Relaxed point defects in Ca3Al2Ge3O12 (Ia-3d)

Each is one defect in a periodic cell, named by the atoms that it adds and removes. Nearby atoms may have rearranged, and its site needn't be the most stable one. Unless it was free, the lattice is the bulk crystal's, which may come from another functional.

One interstitial Au atom (Al8AuCa12Ge12O48, charge +3), loosely relaxed in r2SCAN:
81
Lattice="6.0586 6.0586 -6.0586 6.0586 6.0586 6.0586 6.0586 -6.0586 -6.0586" pbc="T T T"
O 11.725 0.597 -10.378
Ge 10.577 -0.006 -9.037
O 13.361 2.39 -8.692
O 9.467 1.23 -8.472
Ge 12.064 2.988 -7.529
O 8.437 3.402 -7.282
O 7.829 -0.409 -6.687
O 6.665 -4.3 -6.467
O 11.51 1.713 -6.45
O 12.738 4.21 -6.462
Ge 9.066 -1.519 -6.122
Ge 9.087 4.507 -6.057
Ca 9.078 1.493 -6.028
Ca 15.156 4.491 -6.043
Al 12.155 5.993 -6.041
O 6.64 1.792 -5.696
O 10.316 -0.46 -5.48
O 7.836 5.656 -5.493
O 13.907 6.379 -5.47
O 8.463 -2.667 -4.782
O 14.588 2.571 -4.793
O 9.694 3.397 -4.817
Au 6.861 -3.86 -4.55
Ca 4.928 -1.93 -4.552
Ca 12.143 2.974 -4.553
Ge 6.069 3.002 -4.542
O 6.489 -0.462 -4.288
O 12.544 0.529 -4.307
O 11.721 5.42 -4.281
O 8.736 1.21 -3.63
O 15.578 4.801 -3.622
O 9.462 7.28 -3.607
O 4.814 2.431 -3.416
O 7.33 3.563 -3.432
O 13.325 8.477 -3.403
Ca 10.625 -0.04 -3.056
Al 9.123 2.962 -3.058
Ca 13.625 6.038 -3.071
Ge 7.622 -0.016 -3.004
Ca 7.618 5.86 -3.024
Ge 10.611 6.03 -3.042
Al 15.036 9.022 -2.955
Al 9.193 9.056 -2.95
Ca 4.557 0.192 -2.859
O 13.404 3.605 -2.653
O 10.907 2.379 -2.64
O 4.728 -2.493 -2.504
O 9.512 4.752 -2.457
O 8.703 -1.309 -2.442
O 2.602 1.238 -2.408
O 5.68 5.445 -1.805
O 11.716 6.683 -1.818
O 6.503 0.553 -1.746
Ge 12.129 3.054 -1.573
Ca 6.077 2.98 -1.521
Ca 12.102 9.073 -1.522
O 8.505 2.555 -1.294
O 3.614 3.378 -1.237
O 9.681 8.637 -1.222
O 4.308 -0.455 -0.583
O 10.366 0.355 -0.6
O 7.818 6.457 -0.634
O 11.55 4.334 -0.544
Ca 8.859 4.501 -0.181
Al 12.154 6.14 -0.086
Al 12.117 11.983 -0.091
Ca 3.199 1.44 -0.017
Ge 9.072 1.435 -0.037
Al 6.044 6.025 -0.003
Ge 9.098 7.507 0.022
O 5.496 1.728 0.391
O 6.624 4.244 0.374
O 11.524 10.319 0.42
O 10.334 6.333 0.575
O 9.519 2.568 1.246
Ge 6.056 2.989 1.502
O 8.782 4.782 2.441
O 4.796 3.593 2.597
Ge 7.608 6.018 2.995
Al 9.092 9.07 3.019
O 6.478 5.436 4.24

One interstitial Au atom (Al8AuCa12Ge12O48, charge +1), loosely relaxed in r2SCAN:
81
Lattice="6.0586 6.0586 -6.0586 6.0586 6.0586 6.0586 6.0586 -6.0586 -6.0586" pbc="T T T"
O 11.505 0.137 -10.412
Au 12.46 1.523 -9.449
Ge 10.469 -0.178 -8.979
O 9.489 1.222 -8.502
O 13.43 2.905 -8.498
Ge 12.005 3.224 -7.45
O 8.54 3.431 -7.338
O 7.839 -0.395 -6.658
O 11.531 1.827 -6.466
O 6.57 -4.246 -6.349
O 12.677 4.379 -6.321
Ge 9.103 -1.501 -6.069
Ca 9.087 1.525 -6.061
Ge 9.092 4.549 -6.075
Ca 15.135 4.555 -6.049
O 6.684 1.812 -5.735
O 10.362 -0.382 -5.514
O 7.792 5.607 -5.467
O 13.921 6.513 -5.44
O 8.494 -2.56 -4.77
O 14.523 2.593 -4.836
O 9.684 3.443 -4.813
Ca 6.063 -2.456 -4.675
Ge 6.017 2.985 -4.591
Ca 12.123 3.026 -4.507
O 6.457 -0.354 -4.279
O 12.539 0.582 -4.33
O 11.704 5.525 -4.258
O 8.762 1.239 -3.657
O 15.399 4.725 -3.589
O 9.373 7.293 -3.544
O 13.414 8.525 -3.457
O 4.775 2.45 -3.44
O 7.305 3.411 -3.43
Al 3.055 -3.011 -3.054
Ca 10.641 -0.004 -3.069
Al 9.16 -2.953 -3.005
Ca 4.528 0.089 -3.001
Ge 7.619 0.067 -2.99
Al 9.16 2.934 -3.029
Al 15.085 2.981 -3.027
Ca 7.706 5.512 -3.015
Ge 10.593 6.103 -3.018
Ca 13.59 6.082 -3.04
O 4.793 -2.307 -2.624
O 10.896 2.363 -2.636
O 13.34 3.581 -2.617
O 8.77 -1.155 -2.422
O 2.595 1.247 -2.413
O 9.624 4.72 -2.428
O 5.646 5.355 -1.768
O 11.72 6.745 -1.813
O 6.465 0.599 -1.749
Ca 12.154 9.109 -1.558
Ca 6.027 2.958 -1.503
Ge 12.098 3.004 -1.506
O 8.54 2.625 -1.25
O 9.711 8.721 -1.257
O 3.591 3.395 -1.236
O 7.835 6.446 -0.688
O 4.26 -0.35 -0.564
O 10.342 0.386 -0.633
O 11.515 4.389 -0.533
Al 12.113 6.177 -0.076
Ge 9.068 7.582 -0.06
Ge 9.145 1.524 0.014
Ca 9.088 4.554 0.002
Al 6.079 6.06 -0.028
Al 6.054 0.065 0.055
Ca 2.95 1.521 0.076
O 11.504 10.259 0.311
O 5.44 1.799 0.43
O 6.682 4.28 0.366
O 10.335 6.485 0.544
O 9.772 2.658 1.248
Ge 6.099 3.051 1.498
O 8.718 4.827 2.4
O 4.838 3.628 2.607
Ge 7.584 6.055 2.984
O 6.476 5.475 4.244
Al 6.032 6 5.981

One interstitial Au atom (Al8AuCa12Ge12O48, charge +2, atomic moments summing to 1 μB), relaxed in r2SCAN:
81
Lattice="6.0586 6.0586 -6.0586 6.0586 6.0586 6.0586 6.0586 -6.0586 -6.0586" pbc="T T T"
O 11.682 0.454 -10.38
Ge 10.571 -0.049 -9.054
O 13.401 2.422 -8.63
O 9.473 1.211 -8.483
Ge 12.092 2.997 -7.53
O 8.443 3.397 -7.287
O 7.848 -0.414 -6.676
O 6.636 -4.343 -6.528
O 11.526 1.729 -6.443
O 12.723 4.235 -6.443
Ge 9.108 -1.513 -6.105
Ge 9.085 4.515 -6.067
Ca 9.093 1.498 -6.041
Ca 15.149 4.489 -6.044
Al 12.143 6.006 -6.036
O 6.652 1.782 -5.696
O 10.346 -0.421 -5.482
O 7.831 5.648 -5.499
O 13.899 6.387 -5.464
O 8.606 -2.624 -4.779
O 14.582 2.563 -4.803
O 9.688 3.405 -4.824
Au 6.836 -3.835 -4.55
Ca 4.968 -1.968 -4.55
Ge 6.065 2.999 -4.555
Ca 12.133 2.983 -4.551
O 6.484 -0.456 -4.283
O 12.553 0.536 -4.297
O 11.712 5.429 -4.276
O 8.729 1.218 -3.636
O 15.539 4.77 -3.618
O 9.468 7.285 -3.602
O 4.814 2.427 -3.426
O 7.318 3.57 -3.437
O 13.334 8.464 -3.405
Ca 10.627 -0.033 -3.056
Al 9.11 2.974 -3.064
Ca 13.62 6.024 -3.059
Ge 7.62 -0.008 -3.001
Ca 7.591 5.902 -3.034
Ge 10.602 6.032 -3.034
Al 15.047 9.01 -2.956
Al 9.185 9.074 -2.963
Ca 4.555 0.185 -2.867
O 10.881 2.393 -2.657
O 13.387 3.591 -2.659
O 4.729 -2.483 -2.486
O 9.49 4.761 -2.461
O 8.709 -1.284 -2.424
O 2.611 1.234 -2.416
O 5.67 5.437 -1.787
O 11.719 6.674 -1.814
O 6.497 0.562 -1.746
Ge 12.12 3.023 -1.572
Ca 6.064 2.994 -1.52
Ca 12.11 9.065 -1.522
O 8.496 2.561 -1.295
O 3.622 3.388 -1.256
O 9.7 8.639 -1.223
O 4.297 -0.431 -0.58
O 10.343 0.35 -0.617
O 11.543 4.329 -0.558
O 7.824 6.447 -0.626
Ca 8.871 4.504 -0.173
Al 12.165 6.128 -0.086
Al 12.101 11.99 -0.077
Ge 9.065 1.437 -0.04
Ca 3.157 1.467 -0.008
Al 6.05 6.037 -0.002
Ge 9.106 7.507 0.01
O 5.487 1.74 0.396
O 6.63 4.244 0.385
O 11.514 10.289 0.384
O 10.34 6.331 0.572
O 9.513 2.575 1.24
Ge 6.058 2.993 1.513
O 8.783 4.777 2.444
O 4.826 3.603 2.633
Ge 7.608 6.011 3.007
Al 9.079 9.065 3.018
O 6.476 5.416 4.241
